Relaxed structures: Ru(0001) on Ta2O5(100) (B-type pentoxide structure)

The metal film is strained to fit the substrate, and the learned potential PET-MAD placed it. DFT then relaxed the substrate's upper half and the film's two nearest planes, with the rest of the film rigid.

The substrate's slab alone (60 O and 24 Ta atoms), relaxed in r2SCAN+rVV10:
84
Lattice="4.8457 5.5122 0 -9.6915 5.5122 0 0 0 30.7572" pbc="T T F"
O 0.147 0.429 5.5
O -4.989 3.185 5.5
O -0.143 3.185 5.5
O -4.699 5.942 5.5
O 0.146 5.942 5.5
O -4.989 8.697 5.5
Ta -1.078 1.677 6.302
O -2.555 2.927 6.341
O 2.29 2.927 6.341
Ta -3.766 4.433 6.303
Ta 1.08 4.433 6.303
O -7.133 5.682 6.339
O -2.287 5.682 6.339
O 2.559 5.682 6.339
Ta -5.924 7.189 6.302
Ta -1.078 7.189 6.302
O -2.555 8.439 6.341
Ta -3.766 9.945 6.303
O -0.487 1.773 8.095
O -4.359 4.529 8.094
O 0.487 4.529 8.094
O -5.333 7.285 8.095
O -0.487 7.285 8.095
O -4.359 10.042 8.094
O -2.145 3.645 9.439
O 2.701 3.645 9.439
O -7.547 6.401 9.439
O -2.701 6.401 9.439
O 2.145 6.401 9.439
O -2.145 9.157 9.439
Ta -1.196 2.117 9.827
Ta -8.495 4.873 9.827
Ta -3.649 4.873 9.827
Ta 1.196 4.873 9.827
Ta -6.042 7.629 9.827
Ta -1.196 7.629 9.827
O -0.35 0.32 10.637
O -4.495 3.076 10.637
O 0.35 3.076 10.637
O -5.196 5.832 10.637
O -0.35 5.832 10.637
O -4.496 8.588 10.637
O -2.073 2.011 11.747
O -7.619 4.767 11.747
O -2.773 4.767 11.747
O 2.073 4.767 11.747
O -6.918 7.523 11.747
O -2.073 7.523 11.747
Ta -3.619 2.971 12.556
Ta 1.227 2.971 12.556
Ta -6.073 5.727 12.556
Ta -1.227 5.727 12.556
Ta 3.619 5.727 12.556
Ta -3.619 8.483 12.556
O 0.277 1.443 12.945
O -5.123 4.199 12.945
O -0.277 4.199 12.945
O -4.568 6.955 12.945
O 0.277 6.955 12.945
O -5.123 9.711 12.945
O -2.909 3.311 14.288
O 1.937 3.311 14.288
O -6.782 6.067 14.289
O -1.936 6.067 14.289
O 2.909 6.067 14.289
O -2.909 8.824 14.288
O -0.132 2.155 16.042
O -4.711 4.912 16.042
O 0.135 4.912 16.042
O -4.978 7.668 16.042
O -0.132 7.668 16.042
O -4.711 10.424 16.042
Ta -3.5 3.406 16.079
Ta 1.345 3.406 16.079
Ta -6.19 6.162 16.079
Ta -1.344 6.162 16.079
Ta 3.502 6.162 16.079
Ta -3.5 8.918 16.079
O -2.566 1.897 16.882
O -7.122 4.653 16.882
O -2.276 4.653 16.882
O 2.569 4.653 16.882
O -7.412 7.409 16.882
O -2.566 7.409 16.882

The strained film alone (52 Ru atoms), relaxed in r2SCAN+rVV10:
52
Lattice="4.8457 5.5122 0 -9.6915 5.5122 0 0 0 30.7572" pbc="T T F"
Ru -1.28 2.027 19.198
Ru 1.33 2.451 19.198
Ru -5.38 3.723 19.198
Ru -2.771 4.147 19.198
Ru -0.161 4.571 19.198
Ru 2.448 4.995 19.198
Ru -9.48 5.419 19.198
Ru -6.871 5.843 19.198
Ru -4.262 6.267 19.198
Ru -1.652 6.691 19.198
Ru 0.957 7.115 19.198
Ru -5.753 8.387 19.198
Ru -3.143 8.811 19.198
Ru 0.128 1.461 21.267
Ru -3.972 3.157 21.267
Ru -1.363 3.581 21.267
Ru 1.246 4.005 21.267
Ru 3.855 4.429 21.267
Ru -8.073 4.853 21.267
Ru -5.464 5.277 21.267
Ru -2.854 5.701 21.267
Ru -0.245 6.125 21.267
Ru 2.364 6.549 21.267
Ru -6.955 7.397 21.267
Ru -4.345 7.821 21.267
Ru -1.736 8.245 21.267
Ru -1.283 2.035 23.408
Ru 1.326 2.459 23.408
Ru -5.383 3.731 23.408
Ru -2.774 4.155 23.408
Ru -0.165 4.579 23.408
Ru 2.444 5.003 23.408
Ru -9.484 5.427 23.408
Ru -6.874 5.851 23.408
Ru -4.265 6.275 23.408
Ru -1.656 6.699 23.408
Ru 0.953 7.123 23.408
Ru -5.756 8.395 23.408
Ru -3.147 8.819 23.408
Ru 0.084 1.469 25.536
Ru -4.017 3.165 25.536
Ru -1.407 3.589 25.536
Ru 1.202 4.013 25.536
Ru 3.811 4.437 25.536
Ru -8.117 4.861 25.536
Ru -5.508 5.285 25.536
Ru -2.898 5.709 25.536
Ru -0.289 6.133 25.536
Ru 2.32 6.557 25.536
Ru -6.999 7.405 25.536
Ru -4.389 7.829 25.536
Ru -1.78 8.253 25.536
